Relaxed structures from a DFT study of an adlayer of NH on Rh(111)

They can include metastable forms and reference structures, such as a clean host or a free molecule. Learned potentials proposed many of the starting structures, and made any amorphous part.

A slab (HNRh64), relaxed in rev-vdW-DF2 with the first 32 atoms held:
66
Lattice="10.7803 0 0 -5.3901 9.336 0 0 0 22.5" pbc="T T F"
Rh 0 1.556 6
Rh 2.695 1.556 6
Rh 5.39 1.556 6
Rh 8.085 1.556 6
Rh -1.347 3.89 6
Rh 1.347 3.89 6
Rh 4.043 3.89 6
Rh 6.738 3.89 6
Rh -2.695 6.224 6
Rh 0 6.224 6
Rh 2.695 6.224 6
Rh 5.39 6.224 6
Rh -4.043 8.558 6
Rh -1.348 8.558 6
Rh 1.348 8.558 6
Rh 4.043 8.558 6
Rh 1.347 0.778 8.2
Rh 4.043 0.778 8.2
Rh 6.738 0.778 8.2
Rh 9.433 0.778 8.2
Rh 0 3.112 8.2
Rh 2.695 3.112 8.2
Rh 5.39 3.112 8.2
Rh 8.085 3.112 8.2
Rh -1.347 5.446 8.2
Rh 1.347 5.446 8.2
Rh 4.043 5.446 8.2
Rh 6.738 5.446 8.2
Rh -2.695 7.78 8.2
Rh 0 7.78 8.2
Rh 2.695 7.78 8.2
Rh 5.39 7.78 8.2
Rh -0.005 4.671 10.348
Rh 2.692 0.003 10.37
Rh 5.386 0 10.363
Rh 8.077 0.005 10.365
Rh 10.776 0.005 10.358
Rh -1.342 2.342 10.376
Rh 1.339 2.343 10.368
Rh 4.037 2.337 10.361
Rh 6.736 2.337 10.363
Rh -2.688 4.671 10.371
Rh 2.683 4.67 10.368
Rh 5.386 4.669 10.37
Rh -4.041 7.001 10.357
Rh -1.347 6.995 10.371
Rh 1.343 6.993 10.376
Rh 4.036 7.003 10.357
Rh -0.004 1.515 12.526
Rh 2.69 1.561 12.537
Rh 5.383 1.56 12.53
Rh 8.075 1.564 12.535
Rh 4.036 3.892 12.537
Rh 6.734 3.888 12.536
Rh 2.728 6.248 12.526
Rh 5.381 6.227 12.528
Rh -2.748 6.254 12.526
Rh -4.05 8.564 12.528
Rh -1.348 8.562 12.536
Rh 1.335 8.563 12.535
Rh 4.035 8.562 12.525
Rh -1.395 3.873 12.627
Rh 1.389 3.866 12.624
Rh -0.009 6.274 12.627
N 0.001 4.667 13.769
H 0.003 4.666 14.798

A slab (H10N10Rh64), relaxed in rev-vdW-DF2 with the first 32 atoms held:
84
Lattice="10.7803 0 0 -5.3901 9.336 0 0 0 22.5" pbc="T T F"
Rh 0 1.556 6
Rh 2.695 1.556 6
Rh 5.39 1.556 6
Rh 8.085 1.556 6
Rh -1.347 3.89 6
Rh 1.347 3.89 6
Rh 4.043 3.89 6
Rh 6.738 3.89 6
Rh -2.695 6.224 6
Rh 0 6.224 6
Rh 2.695 6.224 6
Rh 5.39 6.224 6
Rh -4.043 8.558 6
Rh -1.348 8.558 6
Rh 1.348 8.558 6
Rh 4.043 8.558 6
Rh 1.347 0.778 8.2
Rh 4.043 0.778 8.2
Rh 6.738 0.778 8.2
Rh 9.433 0.778 8.2
Rh 0 3.112 8.2
Rh 2.695 3.112 8.2
Rh 5.39 3.112 8.2
Rh 8.085 3.112 8.2
Rh -1.347 5.446 8.2
Rh 1.347 5.446 8.2
Rh 4.043 5.446 8.2
Rh 6.738 5.446 8.2
Rh -2.695 7.78 8.2
Rh 0 7.78 8.2
Rh 2.695 7.78 8.2
Rh 5.39 7.78 8.2
Rh 6.726 2.336 10.326
Rh 1.343 2.326 10.38
Rh 4.035 2.332 10.383
Rh 9.433 2.329 10.391
Rh -2.69 4.677 10.361
Rh 0.006 4.664 10.369
Rh 2.689 4.674 10.386
Rh 5.385 4.667 10.393
Rh -4.041 7.019 10.364
Rh -1.339 6.999 10.373
Rh 1.357 6.997 10.411
Rh 4.053 7.013 10.369
Rh -5.38 9.328 10.372
Rh -2.698 9.33 10.363
Rh -0.003 9.326 10.378
Rh 2.695 9.334 10.405
Rh -0.013 1.518 12.533
Rh -2.725 6.245 12.513
Rh 2.697 1.516 12.61
Rh 5.381 1.579 12.553
Rh 6.752 3.895 12.551
Rh -0.016 6.168 12.646
Rh -1.413 8.56 12.614
Rh 8.057 1.607 12.702
Rh 4.092 3.82 12.714
Rh -1.337 3.896 12.679
Rh 1.333 3.87 12.666
Rh 2.766 6.21 12.687
Rh 5.468 6.212 12.662
Rh 4.069 8.613 12.675
Rh 1.301 8.542 12.897
Rh -4.081 8.541 13.313
N 6.632 0.899 13.895
N 2.675 3.041 13.861
N 8.05 3.222 13.88
N 0.005 4.651 13.908
N 4.156 5.396 13.863
N -0.176 7.683 13.878
N 2.79 7.758 13.894
N 2.9 0.129 13.991
N 10.564 0.238 14.014
N 6.846 6.702 14.005
H 6.636 1.007 14.918
H 2.66 3.006 14.889
H 8.026 3.205 14.908
H -0.006 4.661 14.937
H 4.159 5.438 14.891
H -0.262 7.652 14.904
H 2.89 7.726 14.919
H 3.2 0.3 14.961
H 10.278 0.415 14.986
H 6.85 6.35 14.971

A slab (H10N10Rh64), relaxed in rev-vdW-DF2 with the first 32 atoms held:
84
Lattice="10.7803 0 0 -5.3901 9.336 0 0 0 22.5" pbc="T T F"
Rh 0 1.556 6
Rh 2.695 1.556 6
Rh 5.39 1.556 6
Rh 8.085 1.556 6
Rh -1.347 3.89 6
Rh 1.347 3.89 6
Rh 4.043 3.89 6
Rh 6.738 3.89 6
Rh -2.695 6.224 6
Rh 0 6.224 6
Rh 2.695 6.224 6
Rh 5.39 6.224 6
Rh -4.043 8.558 6
Rh -1.348 8.558 6
Rh 1.348 8.558 6
Rh 4.043 8.558 6
Rh 1.347 0.778 8.2
Rh 4.043 0.778 8.2
Rh 6.738 0.778 8.2
Rh 9.433 0.778 8.2
Rh 0 3.112 8.2
Rh 2.695 3.112 8.2
Rh 5.39 3.112 8.2
Rh 8.085 3.112 8.2
Rh -1.347 5.446 8.2
Rh 1.347 5.446 8.2
Rh 4.043 5.446 8.2
Rh 6.738 5.446 8.2
Rh -2.695 7.78 8.2
Rh 0 7.78 8.2
Rh 2.695 7.78 8.2
Rh 5.39 7.78 8.2
Rh 6.732 2.336 10.338
Rh 2.69 0 10.381
Rh 1.341 2.326 10.385
Rh 4.038 2.337 10.38
Rh 9.43 2.33 10.384
Rh -2.693 4.674 10.381
Rh 0.001 4.665 10.369
Rh 2.693 4.67 10.384
Rh 5.393 4.665 10.372
Rh -4.043 7.017 10.363
Rh -1.35 7.007 10.365
Rh 1.345 7.001 10.379
Rh 4.065 7.002 10.374
Rh -5.385 9.329 10.37
Rh 0.002 9.328 10.371
Rh 2.694 9.333 10.42
Rh -0.041 1.531 12.525
Rh 5.396 1.551 12.535
Rh 2.729 6.242 12.532
Rh -2.723 6.272 12.521
Rh 2.714 1.573 12.645
Rh -0.044 6.193 12.643
Rh -1.381 8.575 12.617
Rh 8.053 1.59 12.698
Rh -1.324 3.901 12.661
Rh 1.329 3.902 12.664
Rh 4.007 3.892 12.65
Rh 6.721 3.908 12.671
Rh 5.421 6.219 12.704
Rh 4.053 8.555 12.69
Rh 1.347 8.514 13.016
Rh -4.064 8.636 13.185
N 6.637 0.916 13.915
N 2.671 3.122 13.882
N 8.115 3.193 13.885
N 5.325 4.613 13.878
N -0.003 4.673 13.897
N 2.841 7.601 13.934
N -0.186 7.679 13.914
N 2.91 0.144 13.973
N 10.559 0.231 13.982
N -3.944 6.842 13.959
H 6.631 1.11 14.925
H 2.693 3.112 14.91
H 8.117 3.186 14.914
H 5.329 4.623 14.908
H -0.021 4.687 14.926
H 6.843 6.555 14.947
H 2.984 7.515 14.948
H -0.326 7.617 14.932
H 3.143 0.253 14.97
H 10.333 0.363 14.976

A slab (H10N10Rh64), relaxed in rev-vdW-DF2 with the first 32 atoms held:
84
Lattice="10.7803 0 0 -5.3901 9.336 0 0 0 22.5" pbc="T T F"
Rh 0 1.556 6
Rh 2.695 1.556 6
Rh 5.39 1.556 6
Rh 8.085 1.556 6
Rh -1.347 3.89 6
Rh 1.347 3.89 6
Rh 4.043 3.89 6
Rh 6.738 3.89 6
Rh -2.695 6.224 6
Rh 0 6.224 6
Rh 2.695 6.224 6
Rh 5.39 6.224 6
Rh -4.043 8.558 6
Rh -1.348 8.558 6
Rh 1.348 8.558 6
Rh 4.043 8.558 6
Rh 1.347 0.778 8.2
Rh 4.043 0.778 8.2
Rh 6.738 0.778 8.2
Rh 9.433 0.778 8.2
Rh 0 3.112 8.2
Rh 2.695 3.112 8.2
Rh 5.39 3.112 8.2
Rh 8.085 3.112 8.2
Rh -1.347 5.446 8.2
Rh 1.347 5.446 8.2
Rh 4.043 5.446 8.2
Rh 6.738 5.446 8.2
Rh -2.695 7.78 8.2
Rh 0 7.78 8.2
Rh 2.695 7.78 8.2
Rh 5.39 7.78 8.2
Rh 5.379 9.334 10.34
Rh 8.09 0.007 10.375
Rh 1.351 2.328 10.383
Rh 4.053 2.337 10.373
Rh 6.731 2.338 10.373
Rh 9.431 2.336 10.385
Rh -2.692 4.684 10.398
Rh 0.002 4.664 10.358
Rh 2.703 4.668 10.376
Rh 5.4 4.66 10.376
Rh -4.039 7.004 10.361
Rh -1.347 7.009 10.358
Rh 1.332 6.996 10.388
Rh 4.065 6.997 10.377
Rh -2.707 9.333 10.402
Rh 0.007 9.326 10.369
Rh -0.014 1.553 12.515
Rh 2.713 6.237 12.529
Rh 1.342 3.904 12.612
Rh -1.34 8.565 12.635
Rh 2.662 1.571 12.68
Rh 5.383 1.55 12.697
Rh 8.1 1.581 12.68
Rh -1.322 3.894 12.666
Rh 4.024 3.901 12.666
Rh 6.728 3.892 12.705
Rh 0.029 6.225 12.657
Rh 5.388 6.205 12.67
Rh -2.684 6.25 12.685
Rh 1.384 8.504 12.709
Rh -4.068 8.619 12.705
Rh 4.053 8.557 12.758
N -0.018 0.176 13.894
N 3.99 0.747 13.864
N 6.758 0.762 13.859
N 2.642 3.156 13.87
N 8.131 3.152 13.894
N 5.339 4.645 13.898
N 0.05 4.651 13.867
N -1.285 7.047 13.856
N 6.72 7.029 13.857
N 2.725 7.629 13.902
H 0.017 0.202 14.922
H 4.01 0.735 14.892
H 6.766 0.776 14.888
H 8.139 3.114 14.922
H 2.626 3.166 14.898
H 0.064 4.651 14.896
H 5.337 4.679 14.927
H -1.296 7.044 14.886
H 6.71 7.011 14.886
H 2.684 7.61 14.928

A slab (H10N10Rh64), relaxed in rev-vdW-DF2 with the first 32 atoms held:
84
Lattice="10.7803 0 0 -5.3901 9.336 0 0 0 22.5" pbc="T T F"
Rh 0 1.556 6
Rh 2.695 1.556 6
Rh 5.39 1.556 6
Rh 8.085 1.556 6
Rh -1.347 3.89 6
Rh 1.347 3.89 6
Rh 4.043 3.89 6
Rh 6.738 3.89 6
Rh -2.695 6.224 6
Rh 0 6.224 6
Rh 2.695 6.224 6
Rh 5.39 6.224 6
Rh -4.043 8.558 6
Rh -1.348 8.558 6
Rh 1.348 8.558 6
Rh 4.043 8.558 6
Rh 1.347 0.778 8.2
Rh 4.043 0.778 8.2
Rh 6.738 0.778 8.2
Rh 9.433 0.778 8.2
Rh 0 3.112 8.2
Rh 2.695 3.112 8.2
Rh 5.39 3.112 8.2
Rh 8.085 3.112 8.2
Rh -1.347 5.446 8.2
Rh 1.347 5.446 8.2
Rh 4.043 5.446 8.2
Rh 6.738 5.446 8.2
Rh -2.695 7.78 8.2
Rh 0 7.78 8.2
Rh 2.695 7.78 8.2
Rh 5.39 7.78 8.2
Rh 6.735 2.34 10.335
Rh 8.098 0.003 10.381
Rh -1.348 2.337 10.395
Rh 1.34 2.333 10.385
Rh 4.039 2.34 10.368
Rh -2.697 4.675 10.371
Rh 0.003 4.654 10.396
Rh 2.7 4.676 10.376
Rh 5.391 4.671 10.377
Rh -4.043 7.009 10.386
Rh -1.339 7 10.371
Rh 1.346 7.006 10.38
Rh 4.066 6.994 10.406
Rh -5.384 9.332 10.377
Rh -2.708 9.331 10.365
Rh 0.002 9.322 10.357
Rh 5.38 1.533 12.512
Rh -0.045 1.587 12.544
Rh -1.347 8.567 12.522
Rh 2.719 1.532 12.619
Rh -2.722 6.294 12.635
Rh 8.033 1.54 12.695
Rh 1.313 3.832 12.706
Rh -1.328 3.913 12.745
Rh 4.017 3.86 12.656
Rh 6.724 3.871 12.668
Rh 2.719 6.239 12.653
Rh 5.384 6.196 12.691
Rh -0.018 6.276 12.664
Rh 1.295 8.528 12.747
Rh 4.066 8.592 12.659
Rh -4.053 8.655 13.043
N 1.345 5.447 13.828
N 2.96 0.061 13.929
N 6.583 0.8 13.869
N 2.699 3.033 13.879
N 8.091 3.1 13.888
N 5.339 4.602 13.877
N -1.39 5.545 13.868
N 6.723 6.914 13.945
N 2.753 7.786 13.868
N 10.599 0.239 13.955
H 3.107 0.18 14.94
H 6.589 0.873 14.895
H 2.735 2.993 14.906
H 8.042 3.086 14.916
H 5.351 4.62 14.906
H 1.347 5.476 14.856
H -1.401 5.556 14.896
H 2.764 7.779 14.896
H 10.434 0.321 14.967
H 6.753 6.722 14.957

A slab (H12N12Rh64), relaxed in rev-vdW-DF2 with the first 32 atoms held:
88
Lattice="10.7803 0 0 -5.3901 9.336 0 0 0 22.5" pbc="T T F"
Rh 0 1.556 6
Rh 2.695 1.556 6
Rh 5.39 1.556 6
Rh 8.085 1.556 6
Rh -1.347 3.89 6
Rh 1.347 3.89 6
Rh 4.043 3.89 6
Rh 6.738 3.89 6
Rh -2.695 6.224 6
Rh 0 6.224 6
Rh 2.695 6.224 6
Rh 5.39 6.224 6
Rh -4.043 8.558 6
Rh -1.348 8.558 6
Rh 1.348 8.558 6
Rh 4.043 8.558 6
Rh 1.347 0.778 8.2
Rh 4.043 0.778 8.2
Rh 6.738 0.778 8.2
Rh 9.433 0.778 8.2
Rh 0 3.112 8.2
Rh 2.695 3.112 8.2
Rh 5.39 3.112 8.2
Rh 8.085 3.112 8.2
Rh -1.347 5.446 8.2
Rh 1.347 5.446 8.2
Rh 4.043 5.446 8.2
Rh 6.738 5.446 8.2
Rh -2.695 7.78 8.2
Rh 0 7.78 8.2
Rh 2.695 7.78 8.2
Rh 5.39 7.78 8.2
Rh 9.423 2.34 10.311
Rh 1.354 2.328 10.392
Rh 4.044 2.33 10.384
Rh 6.732 2.336 10.372
Rh 0.009 4.675 10.367
Rh 2.702 4.665 10.403
Rh 5.384 4.672 10.384
Rh 8.081 4.672 10.372
Rh -4.039 7.003 10.384
Rh -1.343 7.014 10.364
Rh 1.353 6.999 10.377
Rh 4.049 6.998 10.403
Rh -5.382 9.333 10.393
Rh -2.682 9.329 10.373
Rh -0.008 9.326 10.364
Rh 2.694 9.325 10.367
Rh 8.066 1.578 12.519
Rh -1.376 3.895 12.519
Rh 2.693 1.472 12.618
Rh 5.415 1.468 12.596
Rh -2.607 6.247 12.596
Rh -0.06 6.273 12.597
Rh -3.971 8.602 12.618
Rh 1.275 8.585 12.597
Rh -0.046 1.583 12.656
Rh 6.838 3.832 12.675
Rh 4.092 3.81 12.811
Rh 1.321 3.874 12.829
Rh 2.683 6.231 12.787
Rh 5.484 6.221 12.811
Rh 4.043 8.589 12.828
Rh -1.348 8.558 13.424
N 9.315 0.905 13.867
N 2.694 2.956 13.887
N 5.549 2.961 13.853
N -0.17 3.15 13.867
N 4.075 5.427 13.912
N 6.948 5.383 13.853
N 1.22 5.517 13.865
N 2.57 7.855 13.865
N 5.524 7.859 13.887
N 2.448 0.143 14.048
N 5.645 0.138 14.03
N -1.34 6.712 14.029
H 9.349 0.966 14.894
H 2.704 2.881 14.916
H 5.557 2.909 14.882
H -0.205 3.09 14.894
H 4.066 5.433 14.944
H 6.997 5.403 14.882
H 1.176 5.565 14.895
H 2.506 7.869 14.895
H 5.594 7.887 14.916
H 2.085 0.353 14.989
H 6.024 0.356 14.962
H -1.339 6.275 14.962

A slab (H12N12Rh64), relaxed in rev-vdW-DF2 with the first 32 atoms held:
88
Lattice="10.7803 0 0 -5.3901 9.336 0 0 0 22.5" pbc="T T F"
Rh 0 1.556 6
Rh 2.695 1.556 6
Rh 5.39 1.556 6
Rh 8.085 1.556 6
Rh -1.347 3.89 6
Rh 1.347 3.89 6
Rh 4.043 3.89 6
Rh 6.738 3.89 6
Rh -2.695 6.224 6
Rh 0 6.224 6
Rh 2.695 6.224 6
Rh 5.39 6.224 6
Rh -4.043 8.558 6
Rh -1.348 8.558 6
Rh 1.348 8.558 6
Rh 4.043 8.558 6
Rh 1.347 0.778 8.2
Rh 4.043 0.778 8.2
Rh 6.738 0.778 8.2
Rh 9.433 0.778 8.2
Rh 0 3.112 8.2
Rh 2.695 3.112 8.2
Rh 5.39 3.112 8.2
Rh 8.085 3.112 8.2
Rh -1.347 5.446 8.2
Rh 1.347 5.446 8.2
Rh 4.043 5.446 8.2
Rh 6.738 5.446 8.2
Rh -2.695 7.78 8.2
Rh 0 7.78 8.2
Rh 2.695 7.78 8.2
Rh 5.39 7.78 8.2
Rh 2.697 4.67 10.325
Rh 5.4 0.003 10.374
Rh 8.089 0.013 10.383
Rh 10.777 0.003 10.39
Rh 1.344 2.33 10.384
Rh 4.055 2.33 10.387
Rh 6.751 2.326 10.36
Rh 9.419 2.319 10.368
Rh -2.686 4.665 10.367
Rh -0.005 4.662 10.376
Rh 5.4 4.661 10.388
Rh -1.345 6.995 10.381
Rh 1.358 7.013 10.377
Rh 4.044 7.003 10.405
Rh 6.733 7.004 10.379
Rh -2.693 9.335 10.383
Rh -1.354 3.868 12.522
Rh -0.108 1.626 12.636
Rh 5.484 1.613 12.61
Rh 6.784 3.811 12.599
Rh 1.304 3.889 12.619
Rh -2.642 6.146 12.64
Rh 1.425 8.601 12.638
Rh 3.971 8.601 12.624
Rh 4.046 3.886 12.65
Rh -0.055 6.196 12.66
Rh 2.659 6.225 12.673
Rh -1.295 8.572 12.719
Rh 2.679 1.547 12.774
Rh 5.425 6.192 12.839
Rh -4.083 8.565 12.782
Rh 8.117 1.585 13.482
N 4.166 0.841 13.834
N 2.664 3.15 13.839
N 1.252 5.414 13.848
N -2.65 7.702 13.836
N 0.1 7.77 13.822
N 1.207 0.858 13.861
N 6.87 5.301 13.865
N 3.995 5.419 13.879
N 5.265 7.834 13.878
N 6.497 2.5 14.045
N -1.109 2.632 14.044
N 2.705 9.067 14.068
H 4.199 0.825 14.865
H 1.189 0.887 14.893
H 2.653 3.189 14.868
H 6.923 5.247 14.892
H 1.279 5.39 14.877
H 3.935 5.365 14.906
H -2.615 7.669 14.866
H 0.096 7.759 14.852
H 5.237 7.887 14.908
H 6.118 2.746 14.97
H -0.728 2.834 14.978
H 2.714 8.628 15

A slab (H12N12Rh64), relaxed in rev-vdW-DF2 with the first 32 atoms held:
88
Lattice="10.7803 0 0 -5.3901 9.336 0 0 0 22.5" pbc="T T F"
Rh 0 1.556 6
Rh 2.695 1.556 6
Rh 5.39 1.556 6
Rh 8.085 1.556 6
Rh -1.347 3.89 6
Rh 1.347 3.89 6
Rh 4.043 3.89 6
Rh 6.738 3.89 6
Rh -2.695 6.224 6
Rh 0 6.224 6
Rh 2.695 6.224 6
Rh 5.39 6.224 6
Rh -4.043 8.558 6
Rh -1.348 8.558 6
Rh 1.348 8.558 6
Rh 4.043 8.558 6
Rh 1.347 0.778 8.2
Rh 4.043 0.778 8.2
Rh 6.738 0.778 8.2
Rh 9.433 0.778 8.2
Rh 0 3.112 8.2
Rh 2.695 3.112 8.2
Rh 5.39 3.112 8.2
Rh 8.085 3.112 8.2
Rh -1.347 5.446 8.2
Rh 1.347 5.446 8.2
Rh 4.043 5.446 8.2
Rh 6.738 5.446 8.2
Rh -2.695 7.78 8.2
Rh 0 7.78 8.2
Rh 2.695 7.78 8.2
Rh 5.39 7.78 8.2
Rh 2.692 4.67 10.338
Rh 2.69 0.002 10.389
Rh 8.089 0.006 10.375
Rh 1.354 2.328 10.373
Rh 4.044 2.335 10.39
Rh 6.744 2.33 10.363
Rh 9.43 2.328 10.375
Rh -2.681 4.665 10.382
Rh 0.001 4.669 10.353
Rh 5.39 4.666 10.39
Rh -1.346 7.001 10.395
Rh 1.347 7.001 10.353
Rh 4.051 7 10.373
Rh 6.733 7.005 10.389
Rh -5.385 9.333 10.38
Rh 0.01 9.325 10.382
Rh -0.031 1.575 12.597
Rh 5.397 1.582 12.586
Rh -1.37 3.902 12.637
Rh 1.303 3.924 12.622
Rh 6.719 3.872 12.587
Rh -2.664 6.193 12.64
Rh -0.038 6.246 12.622
Rh 2.644 6.245 12.622
Rh -1.305 8.547 12.639
Rh 1.326 8.572 12.636
Rh 4.011 8.575 12.597
Rh 4.011 3.908 12.658
Rh 2.703 1.554 12.886
Rh 8.056 1.573 12.889
Rh 5.396 6.218 12.886
Rh -4.023 8.547 12.929
N -0.051 4.718 13.835
N 1.279 7.022 13.835
N 4.201 0.738 13.877
N 1.216 0.874 13.936
N -1.269 2.386 13.886
N 6.575 2.428 13.894
N 2.635 3.217 13.882
N 6.851 5.329 13.877
N 3.922 5.445 13.882
N -2.528 7.684 13.901
N 5.241 7.846 13.937
N 2.689 9.242 13.886
H 4.293 0.71 14.902
H -1.171 2.437 14.912
H 6.469 2.489 14.917
H 2.645 3.306 14.909
H -0.046 4.723 14.866
H 6.922 5.263 14.902
H 3.849 5.392 14.909
H 1.276 7.015 14.866
H -2.426 7.625 14.924
H 2.692 9.131 14.912
H 1.132 0.952 14.961
H 5.132 7.881 14.962

A slab (H12N12Rh64), relaxed in rev-vdW-DF2 with the first 32 atoms held:
88
Lattice="10.7803 0 0 -5.3901 9.336 0 0 0 22.5" pbc="T T F"
Rh 0 1.556 6
Rh 2.695 1.556 6
Rh 5.39 1.556 6
Rh 8.085 1.556 6
Rh -1.347 3.89 6
Rh 1.347 3.89 6
Rh 4.043 3.89 6
Rh 6.738 3.89 6
Rh -2.695 6.224 6
Rh 0 6.224 6
Rh 2.695 6.224 6
Rh 5.39 6.224 6
Rh -4.043 8.558 6
Rh -1.348 8.558 6
Rh 1.348 8.558 6
Rh 4.043 8.558 6
Rh 1.347 0.778 8.2
Rh 4.043 0.778 8.2
Rh 6.738 0.778 8.2
Rh 9.433 0.778 8.2
Rh 0 3.112 8.2
Rh 2.695 3.112 8.2
Rh 5.39 3.112 8.2
Rh 8.085 3.112 8.2
Rh -1.347 5.446 8.2
Rh 1.347 5.446 8.2
Rh 4.043 5.446 8.2
Rh 6.738 5.446 8.2
Rh -2.695 7.78 8.2
Rh 0 7.78 8.2
Rh 2.695 7.78 8.2
Rh 5.39 7.78 8.2
Rh 2.692 0.002 10.386
Rh -1.341 2.33 10.358
Rh 1.358 2.328 10.379
Rh 4.039 2.336 10.386
Rh 6.748 2.328 10.381
Rh -2.685 4.662 10.381
Rh 0.006 4.664 10.358
Rh 2.705 4.662 10.379
Rh 5.387 4.67 10.386
Rh -1.337 6.996 10.381
Rh 1.354 6.998 10.358
Rh 4.053 6.996 10.379
Rh 6.735 7.004 10.386
Rh -5.38 9.33 10.379
Rh 0.01 9.33 10.381
Rh 2.701 9.332 10.358
Rh 5.423 1.537 12.608
Rh -0.057 1.589 12.608
Rh 8.052 1.575 12.623
Rh -1.38 3.909 12.623
Rh 1.291 3.923 12.608
Rh 6.77 3.871 12.608
Rh -2.662 6.205 12.608
Rh -0.033 6.243 12.623
Rh 2.639 6.257 12.608
Rh -1.315 8.539 12.608
Rh 1.315 8.577 12.623
Rh 3.986 8.591 12.608
Rh 2.695 1.556 12.931
Rh 4.042 3.891 12.93
Rh 5.39 6.225 12.932
Rh -4.043 8.558 12.93
N 8.023 0.036 13.832
N 9.371 2.37 13.832
N -0.062 4.704 13.832
N 1.286 7.038 13.832
N 4.198 0.689 13.877
N 1.181 0.874 13.948
N 5.545 3.023 13.876
N 2.529 3.209 13.948
N 6.893 5.356 13.877
N 3.876 5.542 13.948
N -2.54 7.691 13.876
N 5.223 7.877 13.949
H 8.04 0.026 14.863
H 4.315 0.621 14.898
H 9.387 2.36 14.863
H 5.662 2.955 14.897
H -0.045 4.694 14.863
H 7.01 5.289 14.898
H 1.302 7.028 14.863
H -2.424 7.624 14.897
H 1.087 0.927 14.974
H 2.436 3.262 14.974
H 3.783 5.596 14.974
H 5.129 7.932 14.975

A slab (H13N13Rh64), relaxed in rev-vdW-DF2 with the first 32 atoms held:
90
Lattice="10.7803 0 0 -5.3901 9.336 0 0 0 22.5" pbc="T T F"
Rh 0 1.556 6
Rh 2.695 1.556 6
Rh 5.39 1.556 6
Rh 8.085 1.556 6
Rh -1.347 3.89 6
Rh 1.347 3.89 6
Rh 4.043 3.89 6
Rh 6.738 3.89 6
Rh -2.695 6.224 6
Rh 0 6.224 6
Rh 2.695 6.224 6
Rh 5.39 6.224 6
Rh -4.043 8.558 6
Rh -1.348 8.558 6
Rh 1.348 8.558 6
Rh 4.043 8.558 6
Rh 1.347 0.778 8.2
Rh 4.043 0.778 8.2
Rh 6.738 0.778 8.2
Rh 9.433 0.778 8.2
Rh 0 3.112 8.2
Rh 2.695 3.112 8.2
Rh 5.39 3.112 8.2
Rh 8.085 3.112 8.2
Rh -1.347 5.446 8.2
Rh 1.347 5.446 8.2
Rh 4.043 5.446 8.2
Rh 6.738 5.446 8.2
Rh -2.695 7.78 8.2
Rh 0 7.78 8.2
Rh 2.695 7.78 8.2
Rh 5.39 7.78 8.2
Rh 9.429 2.336 10.32
Rh 8.08 -0.001 10.387
Rh 1.356 2.326 10.383
Rh 4.043 2.328 10.377
Rh 6.731 2.328 10.383
Rh -2.693 4.677 10.383
Rh -0.002 4.673 10.387
Rh 2.696 4.666 10.383
Rh 5.391 4.668 10.381
Rh -4.037 7.005 10.377
Rh -1.347 7.014 10.368
Rh 1.344 7.004 10.374
Rh 4.045 7.002 10.383
Rh -5.379 9.332 10.383
Rh -2.679 9.327 10.372
Rh -0.01 9.329 10.368
Rh 2.703 1.455 12.614
Rh 5.372 1.453 12.612
Rh 8.063 1.547 12.628
Rh 0.009 1.551 12.631
Rh -1.351 3.914 12.628
Rh -2.615 6.292 12.612
Rh -0.09 6.295 12.611
Rh -3.952 8.602 12.615
Rh 1.242 8.601 12.611
Rh 4.036 3.839 12.743
Rh 2.637 6.258 12.744
Rh 5.431 6.255 12.743
Rh 1.338 3.894 12.771
Rh 6.735 3.892 12.765
Rh 4.035 8.564 12.772
Rh -1.355 8.563 13.571
N 9.425 0.819 13.846
N 2.684 2.971 13.846
N 5.393 2.97 13.843
N -0.039 3.098 13.846
N 8.113 3.096 13.84
N 1.21 5.519 13.847
N 6.862 5.515 13.843
N 2.563 7.863 13.848
N 5.506 7.86 13.847
N 4.035 5.45 13.858
N 2.419 0.16 14.076
N 5.652 0.158 14.076
N -1.353 6.697 14.075
H 9.424 0.856 14.876
H 2.704 2.946 14.878
H 5.378 2.945 14.875
H -0.072 3.081 14.876
H 8.143 3.078 14.87
H 4.036 5.45 14.89
H 1.198 5.55 14.879
H 6.877 5.541 14.875
H 2.531 7.857 14.88
H 5.537 7.855 14.879
H 1.994 0.405 14.982
H 6.078 0.403 14.98
H -1.352 6.205 14.98
